Relaxed surfaces of La2Sc2O (P4/mmm)

Miller indices refer to the conventional cell with roughly a = 5.3 Å, c = 4.3 Å. A slab's termination, or an adsorbate's site, needn't be the most stable one. Unless it was free, the lattice is the bulk crystal's, which may come from another functional.

A (100) slab with LaScO beyond the crystal's formula (La5O3Sc5), relaxed in r2SCAN:
13
Lattice="4.1931 0 0 0 5.3679 0 0 0 26.3758" pbc="T T F"
Sc 0 0 7.823
O 2.097 0 7.795
La 2.097 2.684 7.835
La 2.097 0 10.52
Sc 0 2.684 10.47
Sc 0 0 13.188
O 2.097 0 13.188
La 2.097 2.684 13.188
La 2.097 0 15.856
Sc 0 2.684 15.905
La 2.097 2.684 18.541
Sc 0 0 18.553
O 2.097 0 18.581

A (100) slab with La4O2 beyond the crystal's formula (La12O6Sc8), relaxed in r2SCAN:
26
Lattice="5.3679 0 0 0 8.3863 0 0 0 31.7437" pbc="T T F"
La 0 4.193 9.745
O 0 2.024 10.499
O 0 6.363 10.499
Sc 0 0 10.587
La 2.684 2.1 10.604
La 2.684 6.287 10.604
Sc 2.684 0 13.148
La 0 2.152 13.188
Sc 2.684 4.193 13.247
La 0 6.235 13.188
Sc 0 0 15.872
O 0 2.093 15.872
La 2.684 2.071 15.872
Sc 0 4.193 15.872
O 0 6.293 15.872
La 2.684 6.316 15.872
Sc 2.684 4.193 18.497
Sc 2.684 0 18.596
La 0 2.151 18.556
La 0 6.234 18.556
La 2.684 2.1 21.139
La 2.684 6.286 21.14
Sc 0 0 21.156
O 0 2.023 21.244
O 0 6.363 21.245
La 0 4.193 21.999

A (100) slab with LaSc beyond the crystal's formula (La5O2Sc5), relaxed in r2SCAN:
12
Lattice="4.1931 0 0 0 5.3679 0 0 0 26.3758" pbc="T T F"
Sc 0 2.684 7.857
La 2.097 0 7.952
Sc 0 0 10.525
O 2.097 0 10.5
La 2.097 2.684 10.519
La 2.097 0 13.188
Sc 0 2.684 13.188
Sc 0 0 15.851
O 2.097 0 15.876
La 2.097 2.684 15.857
La 2.097 0 18.423
Sc 0 2.684 18.519

A (100) slab with La2 beyond the crystal's formula (La10O4Sc8), relaxed in r2SCAN:
22
Lattice="4.1931 0 0 0 10.7358 0 0 0 26.3758" pbc="T T F"
Sc 0 2.684 7.822
La 2.097 5.46 7.996
La 2.097 10.644 7.996
La 2.097 2.684 10.481
O 2.097 5.384 10.46
La 2.097 8.052 10.5
O 2.097 10.72 10.46
Sc 0 0.059 10.606
Sc 0 5.309 10.606
La 2.097 0 13.188
Sc 0 2.684 13.17
La 2.097 5.368 13.188
Sc 0 8.052 13.206
Sc 0 5.427 15.77
Sc 0 10.676 15.77
O 2.097 0.016 15.916
La 2.097 2.684 15.876
O 2.097 5.352 15.916
La 2.097 8.052 15.895
La 2.097 0.092 18.38
La 2.097 5.276 18.38
Sc 0 8.052 18.554

A (100) slab with La2 beyond the crystal's formula (La10O4Sc8), relaxed in r2SCAN:
22
Lattice="4.1931 0 0 0 10.7358 0 0 0 26.3758" pbc="T T F"
La 2.097 2.854 7.773
Sc 0 5.368 7.84
O 2.097 5.368 7.813
La 2.097 7.882 7.773
Sc 0 2.736 10.486
Sc 0 8 10.486
La 2.097 0 10.554
La 2.097 5.368 10.55
Sc 0 0 13.188
O 2.097 0 13.188
La 2.097 2.69 13.188
Sc 0 5.368 13.188
O 2.097 5.368 13.188
La 2.097 8.046 13.188
La 2.097 0 15.821
La 2.097 5.368 15.825
Sc 0 2.736 15.89
Sc 0 8 15.89
Sc 0 5.368 18.536
La 2.097 2.854 18.603
O 2.097 5.368 18.562
La 2.097 7.882 18.603
